Relaxed crystal structures

NiGe2 (Cmce), relaxed in PBEsol:
{"group": "Cmce", "cell": {"a": 10.745, "b": 5.723, "c": 5.72}, "sites": [["Ni", "8d", 0.1155, 0, 0], ["Ge", "8f", 0, 0.345, 0.1567], ["Ge", "8e", 0.25, 0.2508, 0.25]]}
